Relaxed structures from a DFT study of interstitial Li in SiC (P63mc)

They can include metastable forms and reference structures, such as a clean host or a free molecule. Learned potentials proposed many of the starting structures, and made any amorphous part.

A periodic cell (C48LiSi48, charge +1), relaxed in r2SCAN:
97
Lattice="0 0 10.0772 9.2335 5.3309 0 0 10.6619 0" pbc="T T T"
Si 3.08 5.341 -0.001
Li 1.533 0.887 1.255
C 1.537 2.669 1.888
C 4.632 2.675 1.887
C 3.078 5.325 1.887
C 6.157 5.336 1.887
C 9.227 5.328 1.889
C 1.536 7.974 1.887
C 4.607 7.997 1.887
C 7.673 8.007 1.887
C 3.079 10.659 1.889
C 6.15 10.668 1.886
C 9.228 10.655 1.887
C 7.699 13.328 1.887
Si 1.535 4.449 2.522
Si 4.62 4.449 2.523
Si 7.684 4.438 2.522
Si 3.078 7.096 2.522
Si 6.141 7.11 2.522
Si 4.62 9.769 2.522
Si 7.683 9.781 2.522
Si 6.163 12.441 2.523
Si 9.226 12.428 2.523
Si 3.133 1.81 2.571
Si 9.17 7.141 2.57
Si 1.535 9.704 2.57
C 3.081 1.78 4.437
C 1.537 4.441 4.413
C 4.616 4.443 4.414
C 7.693 4.443 4.413
C 3.076 7.107 4.413
C 6.152 7.109 4.413
C 9.226 7.111 4.436
C 1.537 9.766 4.437
C 4.614 9.774 4.413
C 7.691 9.774 4.413
C 6.154 12.44 4.414
C 9.232 12.437 4.414
Si 1.538 2.672 5.048
Si 4.627 2.672 5.049
Si 3.078 5.331 5.038
Si 6.154 5.333 5.038
Si 9.226 5.328 5.048
Si 1.538 7.983 5.049
Si 4.614 7.995 5.038
Si 7.682 8.003 5.048
Si 3.082 10.659 5.048
Si 6.155 10.663 5.038
Si 9.231 10.662 5.038
Si 7.694 13.326 5.038
C 1.538 2.667 6.934
C 4.62 2.668 6.93
C 3.077 5.333 6.924
C 6.153 5.33 6.923
C 9.23 5.329 6.933
C 1.538 7.99 6.93
C 4.617 7.995 6.923
C 7.688 7.999 6.93
C 3.079 10.661 6.934
C 6.156 10.661 6.923
C 9.232 10.664 6.924
C 7.692 13.326 6.923
Si 1.538 0.888 7.548
Si 3.084 3.56 7.548
Si 7.686 6.222 7.548
Si 3.079 8.876 7.548
Si 9.227 8.891 7.548
Si 4.625 11.553 7.548
Si 9.231 14.207 7.548
Si 6.159 3.556 7.558
Si 1.539 6.215 7.559
Si 4.616 6.22 7.554
Si 6.152 8.887 7.559
Si 7.694 11.551 7.554
C 1.539 0.889 9.447
C 3.091 3.568 9.444
C 4.616 6.22 9.45
C 7.675 6.225 9.443
C 3.083 8.866 9.443
C 9.219 8.9 9.443
C 4.635 11.556 9.443
C 7.694 11.551 9.45
C 9.228 14.197 9.443
C 6.156 3.555 9.454
C 1.539 6.22 9.455
C 6.156 8.886 9.454
Si 1.538 2.735 10.024
Si 9.172 5.296 10.023
Si 3.136 10.628 10.024
Si 4.62 2.668 10.075
Si 6.144 5.329 10.076
Si 1.538 7.993 10.075
Si 4.623 7.988 10.076
Si 7.69 7.998 10.074
Si 6.165 10.66 10.076
Si 9.229 10.672 10.076
Si 7.686 13.32 10.076

A periodic cell (C92LiSi92, charge +1), relaxed in r2SCAN:
185
Lattice="1.5389 7.9964 10.0772 10.7724 7.9964 0 -9.2335 10.6619 0" pbc="T T T"
Si -3.076 5.33 0.001
Si -0.005 5.344 0
Si 3.082 5.344 0
Si 6.152 5.332 0.001
Si -4.607 7.985 0
Si -1.537 7.998 0.001
Si 1.538 7.999 0
Si 4.614 7.999 0
Si -3.064 10.659 0
Si 0.003 10.661 0.001
Si 3.078 10.662 0
Si 6.153 10.661 0
Si -1.539 13.324 0.001
Si 1.538 13.324 0.001
Si 4.618 13.324 0.001
Si -0.011 15.981 -0.001
Li -7.696 11.549 1.258
C 1.538 2.67 1.89
C -0.002 5.33 1.889
C 3.078 5.33 1.889
C -4.618 7.996 1.888
C -1.54 7.996 1.889
C 1.538 7.996 1.888
C 4.616 7.996 1.889
C 7.694 7.997 1.888
C -6.151 10.658 1.89
C -3.078 10.662 1.888
C -0.001 10.661 1.889
C 3.077 10.662 1.888
C 6.152 10.661 1.889
C 9.216 10.671 1.889
C -4.6 13.336 1.89
C -1.536 13.326 1.889
C 1.538 13.323 1.888
C 4.618 13.323 1.889
C 7.692 13.33 1.889
C -3.076 15.995 1.889
C 0.001 15.991 1.888
C 3.078 15.972 1.888
C 1.534 18.654 1.89
Si -1.546 4.453 2.524
Si 1.538 4.454 2.523
Si -3.076 7.108 2.522
Si 0.001 7.111 2.521
Si 3.077 7.111 2.52
Si 6.153 7.109 2.521
Si -4.606 9.767 2.525
Si -1.536 9.772 2.521
Si 1.539 9.774 2.519
Si 4.613 9.773 2.519
Si 7.681 9.773 2.523
Si -3.064 12.438 2.525
Si 0.001 12.436 2.52
Si 3.078 12.436 2.519
Si 6.155 12.437 2.52
Si -4.611 15.114 2.524
Si -1.54 15.102 2.522
Si 1.532 15.091 2.523
Si 4.623 15.092 2.523
Si -0.011 17.762 2.523
Si 10.712 9.807 2.571
Si -6.097 12.472 2.571
Si 3.077 17.699 2.571
C 1.537 4.441 4.414
C -0.002 7.107 4.415
C 3.077 7.107 4.415
C -4.618 9.773 4.415
C -1.541 9.773 4.414
C 1.538 9.773 4.414
C 4.615 9.773 4.414
C 7.692 9.773 4.415
C -6.15 12.442 4.436
C -3.077 12.439 4.417
C 0 12.438 4.413
C 3.077 12.438 4.414
C 6.155 12.439 4.413
C 9.23 12.439 4.416
C -4.615 15.104 4.417
C -1.538 15.103 4.415
C 1.538 15.102 4.415
C 4.616 15.102 4.415
C 7.692 15.104 4.415
C -3.078 17.77 4.415
C 0 17.769 4.413
C 3.077 17.762 4.435
C 1.531 20.438 4.436
Si -0.004 5.332 5.038
Si -1.542 7.996 5.037
Si 1.537 7.997 5.035
Si 4.616 7.997 5.035
Si -3.076 10.661 5.041
Si -0.001 10.661 5.035
Si 3.076 10.662 5.035
Si 6.152 10.663 5.036
Si -1.536 13.327 5.041
Si 1.538 13.324 5.038
Si 4.616 13.325 5.038
Si 7.69 13.329 5.041
Si -6.155 15.993 5.036
Si -3.074 15.993 5.039
Si -0.001 15.99 5.041
Si 6.155 15.99 5.041
Si -1.54 18.658 5.039
Si 9.22 10.668 5.053
Si -4.605 13.333 5.053
Si 3.077 15.978 5.053
Si 1.532 18.653 5.05
Si 4.622 18.653 5.051
Si 3.077 21.33 5.05
C 1.537 7.995 6.929
C -3.079 10.662 6.928
C -0.003 10.662 6.924
C 3.077 10.662 6.929
C 6.156 10.663 6.925
C -4.614 13.328 6.934
C -1.538 13.327 6.929
C 1.538 13.328 6.926
C 4.616 13.328 6.926
C 7.693 13.328 6.929
C 10.77 13.325 6.925
C -6.156 15.989 6.924
C -3.075 15.991 6.926
C -0.001 15.993 6.928
C 3.077 15.989 6.933
C 6.154 15.993 6.928
C 9.23 15.992 6.925
C -4.616 18.657 6.928
C -1.537 18.658 6.925
C 1.538 18.657 6.931
C 4.617 18.658 6.931
C -0.003 21.325 6.934
C 3.077 21.324 6.931
Si -0.008 8.886 7.545
Si 3.077 8.884 7.544
Si 1.532 11.554 7.545
Si 4.621 11.555 7.546
Si -7.696 16.873 7.545
Si -4.615 16.873 7.546
Si -3.071 19.549 7.546
Si -1.541 11.551 7.558
Si 7.693 11.553 7.561
Si -3.074 14.215 7.561
Si 0 14.217 7.558
Si 3.077 14.213 7.56
Si 6.155 14.218 7.558
Si 9.232 14.216 7.557
Si -1.538 16.881 7.557
Si 1.538 16.879 7.561
Si 4.616 16.879 7.561
Si 7.691 16.881 7.558
Si 0 19.547 7.561
Si 3.078 19.545 7.561
Si 6.157 19.546 7.562
Si 1.537 22.211 7.561
Si 4.618 22.21 7.561
C 3.077 8.883 9.446
C 1.525 11.563 9.443
C 4.628 11.564 9.444
C -4.611 16.862 9.443
C 10.753 16.884 9.443
C -3.06 19.55 9.443
C 3.071 24.858 9.443
C -1.539 11.55 9.454
C -3.075 14.212 9.454
C -0.002 14.219 9.453
C 3.077 14.216 9.454
C 6.156 14.22 9.453
C 9.231 14.214 9.453
C -1.538 16.881 9.453
C 1.538 16.882 9.454
C 4.615 16.882 9.454
C 7.69 16.882 9.452
C 0.004 19.546 9.454
C 3.079 19.547 9.453
C 6.156 19.547 9.454
C -1.54 22.212 9.455
C 1.536 22.208 9.454
C 4.617 22.21 9.454
Si 3.077 10.73 10.024
Si 12.25 15.957 10.024
Si -4.557 18.622 10.025
Si -0.007 10.664 10.074
Si 9.217 15.989 10.076
Si -3.073 21.327 10.076
Si 4.616 23.98 10.075

A periodic cell (C48LiSi48, charge +1), relaxed in r2SCAN:
97
Lattice="0 0 10.0772 9.2335 5.3309 0 0 10.6619 0" pbc="T T T"
Si 1.526 2.669 0.016
Si 4.607 2.667 0.018
Si -0.001 5.329 0.017
Si 3.063 5.321 0.017
Si 6.149 5.322 0.017
Si 9.215 5.328 0.017
Si 1.524 7.992 0.019
Si 7.69 7.991 0.017
Si 7.688 13.333 0.018
Si 4.605 7.939 0.053
Si 3.017 10.685 0.051
Si 6.196 10.686 0.054
C 1.529 2.664 1.901
C 4.606 2.661 1.903
C 3.066 5.327 1.902
C 6.145 5.327 1.902
C 9.221 5.327 1.902
C 1.528 7.994 1.904
C 4.605 7.99 1.918
C 7.684 7.994 1.902
C 3.063 10.66 1.917
C 6.148 10.661 1.917
C 9.224 10.658 1.902
C 7.683 13.327 1.902
Si 3.064 1.779 2.539
Si 1.527 4.439 2.536
Si 4.604 4.442 2.53
Si 7.682 4.44 2.535
Si 3.06 7.099 2.54
Si 6.148 7.1 2.538
Si 9.225 7.102 2.53
Si 1.519 9.769 2.54
Si 4.604 9.77 2.537
Si 7.69 9.768 2.539
Si 6.146 12.442 2.539
Si 9.218 12.433 2.53
C 3.069 1.774 4.431
C 1.528 4.44 4.429
C 4.606 4.448 4.421
C 7.683 4.44 4.429
C 3.066 7.106 4.432
C 6.147 7.106 4.43
C 9.232 7.1 4.421
C 1.527 9.768 4.433
C 4.607 9.77 4.429
C 7.684 9.768 4.431
C 6.143 12.436 4.432
C 9.214 12.433 4.422
Si 4.607 2.677 5.032
Si 1.517 7.986 5.032
Si 4.607 7.995 5.049
Si 7.698 7.987 5.031
Si 1.531 2.664 5.05
Si 3.067 5.329 5.051
Si 6.146 5.329 5.051
Si 9.223 5.326 5.052
Si 3.069 10.656 5.05
Si 6.145 10.658 5.05
Si 9.224 10.659 5.051
Si 7.682 13.326 5.051
C 1.539 2.662 6.94
C 4.607 2.712 6.918
C 3.066 5.338 6.94
C 6.149 5.338 6.94
C 1.488 7.97 6.92
C 7.729 7.969 6.917
C 3.076 10.656 6.946
C 9.218 10.655 6.94
C 7.675 13.322 6.94
C 9.23 15.984 6.941
C 4.607 8.006 6.952
C 6.139 10.653 6.953
Si 2.99 8.839 7.516
Si 6.228 8.836 7.514
Si 4.604 11.641 7.516
Si 1.528 0.887 7.573
Si 0.009 3.552 7.572
Si 3.063 3.568 7.572
Si 6.152 3.568 7.571
Si 1.521 6.205 7.572
Si 4.609 6.217 7.574
Si 7.696 6.204 7.572
Si 7.687 11.548 7.576
Si 9.208 14.212 7.572
Li 4.616 9.772 8.671
C 1.517 0.895 9.466
C 3.069 3.548 9.464
C 6.147 3.548 9.465
C 1.534 6.22 9.465
C 4.607 6.2 9.468
C 7.682 6.218 9.464
C 3.064 8.884 9.462
C 6.152 8.88 9.46
C 9.223 8.886 9.465
C 4.602 11.552 9.458
C 7.702 11.559 9.469
C 9.228 14.216 9.465

A periodic cell (C48LiSi48, charge +1), relaxed in HSE06:
97
Lattice="0 0 10.0772 9.2335 5.3309 0 0 10.6619 0" pbc="T T T"
Si 3.08 5.341 -0.001
Li 1.533 0.887 1.255
C 1.537 2.669 1.888
C 4.632 2.675 1.887
C 3.078 5.325 1.887
C 6.157 5.336 1.887
C 9.227 5.328 1.889
C 1.536 7.974 1.887
C 4.607 7.997 1.887
C 7.673 8.007 1.887
C 3.079 10.659 1.889
C 6.15 10.668 1.886
C 9.228 10.655 1.887
C 7.699 13.328 1.887
Si 1.535 4.449 2.522
Si 4.62 4.449 2.523
Si 7.684 4.438 2.522
Si 3.078 7.096 2.522
Si 6.141 7.11 2.522
Si 4.62 9.769 2.522
Si 7.683 9.781 2.522
Si 6.163 12.441 2.523
Si 9.226 12.428 2.523
Si 3.133 1.81 2.571
Si 9.17 7.141 2.57
Si 1.535 9.704 2.57
C 3.081 1.78 4.437
C 1.537 4.441 4.413
C 4.616 4.443 4.414
C 7.693 4.443 4.413
C 3.076 7.107 4.413
C 6.152 7.109 4.413
C 9.226 7.111 4.436
C 1.537 9.766 4.437
C 4.614 9.774 4.413
C 7.691 9.774 4.413
C 6.154 12.44 4.414
C 9.232 12.437 4.414
Si 1.538 2.672 5.048
Si 4.627 2.672 5.049
Si 3.078 5.331 5.038
Si 6.154 5.333 5.038
Si 9.226 5.328 5.048
Si 1.538 7.983 5.049
Si 4.614 7.995 5.038
Si 7.682 8.003 5.048
Si 3.082 10.659 5.048
Si 6.155 10.663 5.038
Si 9.231 10.662 5.038
Si 7.694 13.326 5.038
C 1.538 2.667 6.934
C 4.62 2.668 6.93
C 3.077 5.333 6.924
C 6.153 5.33 6.923
C 9.23 5.329 6.933
C 1.538 7.99 6.93
C 4.617 7.995 6.923
C 7.688 7.999 6.93
C 3.079 10.661 6.934
C 6.156 10.661 6.923
C 9.232 10.664 6.924
C 7.692 13.326 6.923
Si 1.538 0.888 7.548
Si 3.084 3.56 7.548
Si 7.686 6.222 7.548
Si 3.079 8.876 7.548
Si 9.227 8.891 7.548
Si 4.625 11.553 7.548
Si 9.231 14.207 7.548
Si 6.159 3.556 7.558
Si 1.539 6.215 7.559
Si 4.616 6.22 7.554
Si 6.152 8.887 7.559
Si 7.694 11.551 7.554
C 1.539 0.889 9.447
C 3.091 3.568 9.444
C 4.616 6.22 9.45
C 7.675 6.225 9.443
C 3.083 8.866 9.443
C 9.219 8.9 9.443
C 4.635 11.556 9.443
C 7.694 11.551 9.45
C 9.228 14.197 9.443
C 6.156 3.555 9.454
C 1.539 6.22 9.455
C 6.156 8.886 9.454
Si 1.538 2.735 10.024
Si 9.172 5.296 10.023
Si 3.136 10.628 10.024
Si 4.62 2.668 10.075
Si 6.144 5.329 10.076
Si 1.538 7.993 10.075
Si 4.623 7.988 10.076
Si 7.69 7.998 10.074
Si 6.165 10.66 10.076
Si 9.229 10.672 10.076
Si 7.686 13.32 10.076

A periodic cell (C48LiSi48, net moment 1 μB), relaxed in HSE06:
97
Lattice="0 0 10.0772 9.2335 5.3309 0 0 10.6619 0" pbc="T T T"
Si 0.003 5.345 0.001
Si 3.087 5.346 0.001
Si 6.151 5.334 0
Si 1.545 7.996 -0.001
Si 4.63 7.993 0.001
Si 7.696 8.004 -0.001
Si 6.172 10.665 0
Si 7.694 13.324 0
Li 1.537 0.888 1.259
C 1.537 2.67 1.89
C 4.632 2.675 1.887
C 3.078 5.324 1.887
C 6.157 5.335 1.887
C 9.228 5.328 1.889
C 1.536 7.973 1.887
C 4.608 7.996 1.887
C 7.673 8.007 1.887
C 3.08 10.658 1.89
C 6.15 10.667 1.886
C 9.228 10.655 1.887
C 7.699 13.328 1.886
Si 1.534 4.448 2.523
Si 4.619 4.448 2.522
Si 7.684 4.437 2.523
Si 3.077 7.095 2.523
Si 6.14 7.108 2.522
Si 4.619 9.768 2.523
Si 7.682 9.78 2.522
Si 6.161 12.439 2.522
Si 9.224 12.427 2.523
Si 3.132 1.809 2.57
Si 9.169 7.14 2.569
Si 1.534 9.702 2.57
C 3.077 1.778 4.436
C 1.533 4.439 4.412
C 4.612 4.441 4.412
C 7.69 4.441 4.412
C 3.072 7.104 4.412
C 6.149 7.107 4.412
C 9.222 7.109 4.435
C 1.533 9.764 4.435
C 4.61 9.772 4.412
C 7.687 9.772 4.412
C 6.151 12.438 4.412
C 9.228 12.435 4.412
Si 1.533 2.67 5.047
Si 4.622 2.67 5.048
Si 3.074 5.329 5.038
Si 6.15 5.331 5.038
Si 9.223 5.326 5.048
Si 1.534 7.981 5.049
Si 4.611 7.994 5.038
Si 7.678 8.001 5.048
Si 3.078 10.656 5.047
Si 6.151 10.662 5.038
Si 9.227 10.659 5.038
Si 7.691 13.324 5.037
C 1.532 2.665 6.934
C 4.614 2.666 6.93
C 3.071 5.33 6.924
C 6.147 5.328 6.924
C 9.224 5.327 6.934
C 1.532 7.988 6.93
C 4.611 7.993 6.924
C 7.683 7.996 6.93
C 3.073 10.658 6.934
C 6.15 10.658 6.924
C 9.226 10.661 6.924
C 7.686 13.323 6.923
Si 1.536 0.888 7.548
Si 3.081 3.559 7.547
Si 7.683 6.221 7.547
Si 3.076 8.875 7.547
Si 9.223 8.889 7.547
Si 4.622 11.552 7.547
Si 9.228 14.206 7.547
Si 6.156 3.555 7.556
Si 1.535 6.214 7.557
Si 4.613 6.218 7.553
Si 6.149 8.886 7.557
Si 7.691 11.549 7.553
C 1.55 0.895 9.447
C 3.101 3.574 9.443
C 4.626 6.226 9.449
C 7.685 6.231 9.443
C 0.004 8.872 9.443
C 3.092 8.873 9.443
C 9.229 8.904 9.443
C 4.645 11.562 9.443
C 7.704 11.557 9.449
C 6.166 3.561 9.452
C 1.548 6.224 9.453
C 6.164 8.892 9.453
Si 1.546 2.738 10.028
Si 9.18 5.301 10.026
Si 3.143 10.633 10.028
Si 4.627 2.673 10.076

A periodic cell (C48LiSi48, charge +1), relaxed in DD-RSH-CAM:
97
Lattice="0 0 10.0772 9.2335 5.3309 0 0 10.6619 0" pbc="T T T"
Si 3.08 5.341 -0.001
Li 1.533 0.887 1.255
C 1.537 2.669 1.888
C 4.632 2.675 1.887
C 3.078 5.325 1.887
C 6.157 5.336 1.887
C 9.227 5.328 1.889
C 1.536 7.974 1.887
C 4.607 7.997 1.887
C 7.673 8.007 1.887
C 3.079 10.659 1.889
C 6.15 10.668 1.886
C 9.228 10.655 1.887
C 7.699 13.328 1.887
Si 1.535 4.449 2.522
Si 4.62 4.449 2.523
Si 7.684 4.438 2.522
Si 3.078 7.096 2.522
Si 6.141 7.11 2.522
Si 4.62 9.769 2.522
Si 7.683 9.781 2.522
Si 6.163 12.441 2.523
Si 9.226 12.428 2.523
Si 3.133 1.81 2.571
Si 9.17 7.141 2.57
Si 1.535 9.704 2.57
C 3.081 1.78 4.437
C 1.537 4.441 4.413
C 4.616 4.443 4.414
C 7.693 4.443 4.413
C 3.076 7.107 4.413
C 6.152 7.109 4.413
C 9.226 7.111 4.436
C 1.537 9.766 4.437
C 4.614 9.774 4.413
C 7.691 9.774 4.413
C 6.154 12.44 4.414
C 9.232 12.437 4.414
Si 1.538 2.672 5.048
Si 4.627 2.672 5.049
Si 3.078 5.331 5.038
Si 6.154 5.333 5.038
Si 9.226 5.328 5.048
Si 1.538 7.983 5.049
Si 4.614 7.995 5.038
Si 7.682 8.003 5.048
Si 3.082 10.659 5.048
Si 6.155 10.663 5.038
Si 9.231 10.662 5.038
Si 7.694 13.326 5.038
C 1.538 2.667 6.934
C 4.62 2.668 6.93
C 3.077 5.333 6.924
C 6.153 5.33 6.923
C 9.23 5.329 6.933
C 1.538 7.99 6.93
C 4.617 7.995 6.923
C 7.688 7.999 6.93
C 3.079 10.661 6.934
C 6.156 10.661 6.923
C 9.232 10.664 6.924
C 7.692 13.326 6.923
Si 1.538 0.888 7.548
Si 3.084 3.56 7.548
Si 7.686 6.222 7.548
Si 3.079 8.876 7.548
Si 9.227 8.891 7.548
Si 4.625 11.553 7.548
Si 9.231 14.207 7.548
Si 6.159 3.556 7.558
Si 1.539 6.215 7.559
Si 4.616 6.22 7.554
Si 6.152 8.887 7.559
Si 7.694 11.551 7.554
C 1.539 0.889 9.447
C 3.091 3.568 9.444
C 4.616 6.22 9.45
C 7.675 6.225 9.443
C 3.083 8.866 9.443
C 9.219 8.9 9.443
C 4.635 11.556 9.443
C 7.694 11.551 9.45
C 9.228 14.197 9.443
C 6.156 3.555 9.454
C 1.539 6.22 9.455
C 6.156 8.886 9.454
Si 1.538 2.735 10.024
Si 9.172 5.296 10.023
Si 3.136 10.628 10.024
Si 4.62 2.668 10.075
Si 6.144 5.329 10.076
Si 1.538 7.993 10.075
Si 4.623 7.988 10.076
Si 7.69 7.998 10.074
Si 6.165 10.66 10.076
Si 9.229 10.672 10.076
Si 7.686 13.32 10.076

A periodic cell (C48LiSi48, net moment 1 μB), relaxed in DD-RSH-CAM:
97
Lattice="0 0 10.0772 9.2335 5.3309 0 0 10.6619 0" pbc="T T T"
Si 0.003 5.345 0.001
Si 3.087 5.346 0.001
Si 6.151 5.334 0
Si 1.545 7.996 -0.001
Si 4.63 7.993 0.001
Si 7.696 8.004 -0.001
Si 6.172 10.665 0
Si 7.694 13.324 0
Li 1.537 0.888 1.259
C 1.537 2.67 1.89
C 4.632 2.675 1.887
C 3.078 5.324 1.887
C 6.157 5.335 1.887
C 9.228 5.328 1.889
C 1.536 7.973 1.887
C 4.608 7.996 1.887
C 7.673 8.007 1.887
C 3.08 10.658 1.89
C 6.15 10.667 1.886
C 9.228 10.655 1.887
C 7.699 13.328 1.886
Si 1.534 4.448 2.523
Si 4.619 4.448 2.522
Si 7.684 4.437 2.523
Si 3.077 7.095 2.523
Si 6.14 7.108 2.522
Si 4.619 9.768 2.523
Si 7.682 9.78 2.522
Si 6.161 12.439 2.522
Si 9.224 12.427 2.523
Si 3.132 1.809 2.57
Si 9.169 7.14 2.569
Si 1.534 9.702 2.57
C 3.077 1.778 4.436
C 1.533 4.439 4.412
C 4.612 4.441 4.412
C 7.69 4.441 4.412
C 3.072 7.104 4.412
C 6.149 7.107 4.412
C 9.222 7.109 4.435
C 1.533 9.764 4.435
C 4.61 9.772 4.412
C 7.687 9.772 4.412
C 6.151 12.438 4.412
C 9.228 12.435 4.412
Si 1.533 2.67 5.047
Si 4.622 2.67 5.048
Si 3.074 5.329 5.038
Si 6.15 5.331 5.038
Si 9.223 5.326 5.048
Si 1.534 7.981 5.049
Si 4.611 7.994 5.038
Si 7.678 8.001 5.048
Si 3.078 10.656 5.047
Si 6.151 10.662 5.038
Si 9.227 10.659 5.038
Si 7.691 13.324 5.037
C 1.532 2.665 6.934
C 4.614 2.666 6.93
C 3.071 5.33 6.924
C 6.147 5.328 6.924
C 9.224 5.327 6.934
C 1.532 7.988 6.93
C 4.611 7.993 6.924
C 7.683 7.996 6.93
C 3.073 10.658 6.934
C 6.15 10.658 6.924
C 9.226 10.661 6.924
C 7.686 13.323 6.923
Si 1.536 0.888 7.548
Si 3.081 3.559 7.547
Si 7.683 6.221 7.547
Si 3.076 8.875 7.547
Si 9.223 8.889 7.547
Si 4.622 11.552 7.547
Si 9.228 14.206 7.547
Si 6.156 3.555 7.556
Si 1.535 6.214 7.557
Si 4.613 6.218 7.553
Si 6.149 8.886 7.557
Si 7.691 11.549 7.553
C 1.55 0.895 9.447
C 3.101 3.574 9.443
C 4.626 6.226 9.449
C 7.685 6.231 9.443
C 0.004 8.872 9.443
C 3.092 8.873 9.443
C 9.229 8.904 9.443
C 4.645 11.562 9.443
C 7.704 11.557 9.449
C 6.166 3.561 9.452
C 1.548 6.224 9.453
C 6.164 8.892 9.453
Si 1.546 2.738 10.028
Si 9.18 5.301 10.026
Si 3.143 10.633 10.028
Si 4.627 2.673 10.076
